Relaxed point defects in Bi2OS2 (P4/nmm)

Each is one defect in a periodic cell, named by the atoms that it adds and removes. Nearby atoms may have rearranged, and its site needn't be the most stable one. Unless it was free, the lattice is the bulk crystal's, which may come from another functional.

One interstitial Si atom (Bi32O16S32Si, charge +2), loosely relaxed in r2SCAN+rVV10:
81
Lattice="7.896 7.896 0 -7.896 7.896 0 0 0 13.9119" pbc="T T T"
O -2.934 2.962 0.013
O -4.911 4.939 0.026
O 2.984 8.882 0.023
O 1.01 10.858 0.018
O -0.939 1.009 0.063
O -0.937 4.913 0.063
O -6.868 6.932 0.06
O -2.956 6.935 0.059
O 1.03 6.886 0.059
O 4.938 6.883 0.057
O -0.988 8.903 0.066
O -0.991 12.811 0.065
O 1.201 2.957 0.16
O 2.973 4.727 0.169
O -4.923 9.082 0.168
O -3.154 10.854 0.16
Bi -2.948 4.915 1.306
Bi 1.037 8.899 1.31
Bi 4.949 8.908 1.306
Bi 1.038 12.82 1.311
Bi 0.977 4.981 1.408
Bi -6.923 8.842 1.413
Bi -2.895 8.851 1.405
Bi -2.899 12.868 1.398
S -1.013 2.958 2.615
S 2.948 2.955 2.61
S -4.923 6.878 2.618
S -0.982 6.913 2.625
S 2.973 6.934 2.617
S -0.961 10.854 2.622
S 2.971 10.856 2.616
S -0.984 14.797 2.625
Bi -1.014 2.953 5.138
Bi 2.941 2.954 5.134
Bi -4.948 6.889 5.142
Bi 2.947 6.915 5.141
Bi -0.992 10.849 5.143
Bi -1.002 6.906 5.153
Bi 6.895 6.899 5.153
Bi 2.951 10.85 5.151
S 0.927 0.966 5.401
S 0.926 4.94 5.401
S -3.019 4.921 5.511
S 4.877 4.926 5.459
S -3.019 8.878 5.458
S 0.932 8.878 5.516
S 4.878 8.88 5.512
S 0.932 12.821 5.515
S 2.756 2.953 7.976
S -1.088 2.954 8.427
S -5.02 6.897 8.419
S -1.091 6.927 8.399
S 2.876 6.906 8.419
S 6.805 6.874 8.398
S -1.064 10.85 8.434
S 2.885 10.849 8.468
Bi 0.948 0.965 8.652
Bi 0.946 4.942 8.653
Bi 4.951 4.961 8.709
Bi -2.945 8.842 8.707
Bi -2.981 4.927 8.841
Bi 0.985 8.876 8.841
Bi 4.914 8.875 8.839
Bi 0.984 12.823 8.842
S 1.034 4.916 11.213
S -6.861 8.897 11.214
Bi -4.849 10.858 11.236
S -2.881 8.82 11.265
S -2.881 12.889 11.265
S -2.93 4.938 11.369
S 1.011 8.872 11.371
S 4.963 8.874 11.369
S 1.009 12.835 11.371
Bi -0.954 2.965 12.731
Bi -4.912 6.899 12.728
Bi 2.985 6.934 12.721
Bi -0.928 10.861 12.728
Bi 2.995 10.861 12.663
Bi -0.97 6.917 12.76
Bi -0.97 14.802 12.759
Si -4.924 10.854 13.816

One interstitial Si atom (Bi32O16S32Si, charge +4), loosely relaxed in r2SCAN+rVV10:
81
Lattice="7.896 7.896 0 -7.896 7.896 0 0 0 13.9119" pbc="T T T"
O -6.883 7.488 0.001
O 2.916 8.886 0.037
O 1.008 10.862 0.044
O -0.914 4.84 0.06
O 1.01 6.909 0.05
O 4.858 6.898 0.08
O 4.859 10.87 0.073
O -0.924 12.917 0.057
O 6.715 8.887 0.274
Bi -2.943 8.881 1.081
Bi -2.971 4.954 1.253
Bi 0.931 8.889 1.32
Bi 1.024 12.71 1.345
Bi -2.973 12.808 1.262
Bi 1.014 5.072 1.363
Bi 4.749 8.887 1.377
Bi 0.482 0.985 2.001
S -4.996 6.976 2.545
S -4.996 10.786 2.544
S 2.862 6.837 2.642
S -0.966 6.881 2.565
S -0.968 10.885 2.563
S 2.859 10.936 2.638
S -1.106 3.029 2.749
S 6.791 6.843 2.749
Bi -4.911 6.905 5.045
Bi -4.911 10.856 5.046
Bi -0.968 6.911 5.111
Bi -0.97 10.852 5.107
Bi 2.912 6.893 5.192
Bi 2.91 10.87 5.188
Bi -1.043 2.975 5.312
Bi 6.85 6.888 5.311
S -2.936 8.879 5.416
S -2.955 4.94 5.531
S 0.998 4.924 5.51
S 0.987 8.881 5.508
S 4.927 8.88 5.547
S -2.955 12.82 5.533
S 0.997 12.835 5.512
S -6.901 8.878 5.556
S -0.954 6.877 8.37
S 2.968 6.905 8.439
S -0.956 10.877 8.377
S 2.969 10.851 8.439
S -0.982 2.942 8.468
S -4.914 6.908 8.475
S 6.914 6.915 8.469
Bi -6.753 8.876 8.517
S -4.916 10.842 8.477
Bi -2.874 4.917 8.64
Bi -2.878 12.836 8.649
Bi -2.82 8.874 8.709
Bi 1.059 4.927 8.832
Bi 1.052 8.877 8.794
Bi 1.055 12.826 8.836
Bi 4.98 8.877 8.866
S 0.883 0.971 11.241
S -2.812 4.825 11.246
S -2.772 8.87 11.208
S 1.03 8.882 11.331
S -2.828 12.926 11.253
S 1.05 4.904 11.357
S 4.926 8.882 11.398
S 1.045 12.853 11.358
Bi -4.532 6.555 12.308
Bi -4.56 11.215 12.331
Bi -0.855 6.881 12.623
Bi -0.866 10.892 12.626
Bi 2.949 6.967 12.666
Bi 2.948 10.803 12.66
Bi -1.082 2.893 12.806
Bi 6.804 6.975 12.806
Si -6.294 8.867 13.221
O -4.687 8.86 13.454
O -2.866 6.827 13.816
O -2.879 10.929 13.826
O 1.036 2.367 13.897
O 2.96 4.899 13.874
O -4.932 4.974 13.866
O -0.955 8.883 13.87

One interstitial Si atom (Bi32O16S32Si), loosely relaxed in r2SCAN+rVV10:
81
Lattice="7.896 7.896 0 -7.896 7.896 0 0 0 13.9119" pbc="T T T"
Bi 0.899 0.973 1.128
Bi -2.939 4.891 1.21
Bi 0.924 4.957 1.184
Bi 4.963 4.966 1.2
Bi -2.896 8.862 1.154
Bi 0.976 8.882 1.237
Bi 4.9 8.889 1.231
Bi 0.939 12.807 1.201
S -0.988 2.936 2.499
S 6.866 6.879 2.522
S -0.969 6.971 2.522
S -1.012 10.794 2.529
S 2.961 6.934 2.559
S 2.981 10.859 2.551
S -4.954 6.944 2.832
S -5.113 10.455 3.033
Si -5.097 8.584 4.058
Bi -0.776 3.024 5.023
Bi -1.021 7.158 5.048
Bi -1.07 10.661 5.05
Bi -0.975 14.664 5.048
Bi 3.062 7.022 5.078
Bi 3.101 10.888 5.092
S -2.582 4.968 5.342
S -6.795 8.508 5.435
S 0.972 5.343 5.498
S -3.507 8.799 5.523
S 1.246 9 5.47
S 5.116 9.094 5.47
S -2.996 12.638 5.459
S 0.767 12.668 5.48
Bi 2.752 3.276 5.781
Bi -4.886 6.223 6.239
S -0.976 3.166 8.341
S -1.135 7.013 8.341
S 3.144 6.92 8.396
S 3.041 10.715 8.408
S -0.822 10.849 8.393
S -0.835 14.771 8.378
S 2.92 3.145 8.589
Bi -2.975 4.948 8.683
Bi 1.028 8.886 8.739
Bi 4.995 8.898 8.746
Bi 1.03 12.785 8.738
Bi 0.893 1.093 8.817
Bi 0.889 5.087 8.795
S -4.988 7.231 8.773
Bi -2.928 9.004 8.825
Bi -2.858 12.903 8.785
S -2.98 4.951 11.245
S 0.91 1.039 11.31
S 0.948 4.969 11.3
S -2.927 8.923 11.311
S 1.001 8.876 11.271
S 4.944 8.882 11.285
S 0.994 12.813 11.278
S -2.937 12.852 11.29
Bi -1.031 2.949 12.57
Bi -4.946 6.88 12.644
Bi -1 6.894 12.577
Bi 2.94 6.908 12.63
Bi 6.875 6.901 12.576
Bi -0.988 10.854 12.588
Bi 2.939 10.865 12.614
Bi 2.95 2.954 12.662
O -0.982 8.884 13.847
O 6.866 8.876 13.831
O 0.966 14.775 13.85
O -2.97 2.99 13.874
O 0.969 2.966 13.869
O -0.993 4.95 13.879
O 2.943 4.907 13.91
O -4.939 4.96 13.907
O -2.969 6.905 13.856
O 0.973 6.892 13.872
O 4.926 6.871 13.877
O -4.96 8.89 13.879
O 2.961 8.88 13.864
O -2.978 10.854 13.872
O 0.979 10.878 13.869
O -1.011 12.818 13.889

One interstitial Si atom (Bi32O16S32Si, charge +1, atomic moments summing to 0.7 μB), loosely relaxed in r2SCAN+rVV10:
81
Lattice="7.896 7.896 0 -7.896 7.896 0 0 0 13.9119" pbc="T T T"
O 2.946 4.907 0.001
O -4.942 4.96 0.005
Bi 0.884 0.975 1.132
Bi -2.935 4.892 1.211
Bi 0.928 4.961 1.196
Bi 4.961 4.966 1.204
Bi -2.88 8.868 1.155
Bi 0.979 8.883 1.247
Bi 4.901 8.889 1.243
Bi 0.933 12.797 1.204
S -1.002 2.944 2.523
S 6.859 6.892 2.518
S -0.965 6.957 2.521
S -1.008 10.801 2.529
S 2.968 10.868 2.546
S 2.953 6.937 2.565
S -4.967 6.931 2.886
S -5.057 10.506 2.995
Si -5.05 8.659 4.016
Bi -0.825 2.99 5.048
Bi -0.988 7.12 5.047
Bi -1.007 14.73 5.042
Bi 3.023 7.021 5.081
Bi -1.086 10.678 5.053
Bi 3.05 10.895 5.083
S -2.589 4.999 5.438
S -6.725 8.598 5.415
S 0.976 5.235 5.487
S -3.439 8.776 5.457
S 1.201 9.013 5.474
S 5.042 9.067 5.47
S -2.964 12.72 5.458
S 0.709 12.699 5.469
Bi 2.829 3.286 5.775
Bi -4.926 6.279 5.94
S -0.93 3.039 8.39
S -0.997 6.995 8.39
S 3.032 6.96 8.407
S -0.954 10.877 8.412
S 3.01 10.883 8.394
S -0.908 14.86 8.382
S 2.99 3.082 8.581
S -4.922 6.975 8.601
Bi 1.024 8.922 8.748
Bi 4.941 8.925 8.738
Bi 0.956 1.027 8.818
Bi -2.908 4.934 8.772
Bi 4.988 5.021 8.788
Bi 0.953 5.052 8.795
Bi -2.921 8.931 8.816
Bi 0.954 12.808 8.773
S 0.949 0.995 11.303
S -2.938 4.929 11.288
S 0.965 4.96 11.302
S 4.948 4.958 11.295
S -2.938 8.892 11.301
S 1.001 8.895 11.275
S 4.933 8.896 11.271
S 0.964 12.819 11.289
Bi -1.024 2.952 12.583
Bi -0.988 6.898 12.589
Bi 2.945 6.905 12.635
Bi 6.872 6.897 12.584
Bi -0.987 10.854 12.59
Bi 2.942 10.853 12.631
Bi 2.95 2.955 12.669
Bi -4.947 6.891 12.666
O -0.975 8.883 13.845
O 6.864 8.878 13.836
O -2.963 2.987 13.875
O 0.972 2.959 13.876
O -0.987 4.94 13.882
O -2.959 6.902 13.864
O 0.976 6.891 13.879
O 4.923 6.877 13.881
O -4.956 8.876 13.896
O 2.96 8.886 13.869
O -2.975 10.849 13.877
O 0.969 10.877 13.87
O -1.014 12.822 13.886
O 0.96 14.781 13.859

One interstitial Si atom (Bi32O16S32Si, charge +3, atomic moments summing to 0.8 μB), loosely relaxed in r2SCAN+rVV10:
81
Lattice="7.896 7.896 0 -7.896 7.896 0 0 0 13.9119" pbc="T T T"
O -0.959 0.998 0.048
O -2.953 2.96 0.008
O -4.926 4.933 0.015
O -0.958 4.921 0.047
O -6.888 6.928 0.04
O -2.97 6.931 0.04
O 1.009 6.887 0.039
O 4.925 6.883 0.039
O -1.001 8.899 0.045
O 2.97 8.884 0.014
O 1 10.856 0.004
O -1.002 12.811 0.044
Si -4.937 10.853 0.134
O 1.203 2.957 0.171
O 2.961 4.712 0.18
O -4.935 9.098 0.18
O -3.182 10.853 0.165
Bi -2.972 4.91 1.309
Bi 1.023 8.906 1.308
Bi 4.923 8.906 1.309
Bi 1.023 12.806 1.308
Bi 0.928 5.01 1.395
Bi -6.972 8.806 1.397
Bi -2.88 8.813 1.388
Bi -2.883 12.898 1.385
S -1.023 2.958 2.61
S 2.945 2.957 2.632
S -4.937 6.871 2.609
S -0.986 6.909 2.625
S 2.959 6.941 2.608
S -0.954 10.854 2.604
S 2.961 10.854 2.603
S -0.988 14.8 2.624
Bi -1.012 2.956 5.131
Bi -4.934 6.886 5.133
Bi 2.962 6.923 5.132
Bi -0.971 10.853 5.127
Bi 2.966 10.852 5.14
Bi -0.989 6.903 5.159
Bi -4.931 10.851 5.172
Bi -0.989 14.801 5.159
S 0.949 0.983 5.449
S 0.949 4.929 5.448
S 4.898 4.928 5.448
S -2.997 8.88 5.449
S -3.003 4.925 5.516
S 0.949 8.876 5.513
S 4.893 8.883 5.516
S 0.949 12.829 5.514
S 2.921 2.956 8.229
S -1.034 2.956 8.431
S -4.975 6.896 8.422
S -1.022 6.898 8.405
S 2.921 6.912 8.422
S 6.874 6.91 8.404
S -1.016 10.852 8.412
S 2.923 10.852 8.448
Bi 0.948 4.971 8.673
Bi -6.948 8.837 8.675
Bi -2.923 8.837 8.662
Bi -2.922 12.866 8.661
Bi -2.977 4.923 8.823
Bi 1.001 8.884 8.821
Bi 4.92 8.885 8.823
Bi 1 12.819 8.822
S 1.004 4.93 11.226
S -6.892 8.883 11.227
S -2.95 8.881 11.22
S -2.95 12.828 11.219
Bi -4.916 10.856 11.325
S -2.945 4.934 11.36
S 1.002 8.88 11.359
S 4.95 8.877 11.36
S 1.001 12.828 11.359
Bi 2.976 10.858 12.645
Bi -1.019 2.961 12.71
Bi -4.928 6.854 12.701
Bi -0.979 6.908 12.743
Bi 2.968 6.97 12.695
Bi -0.916 10.857 12.699
Bi -0.98 14.804 12.743
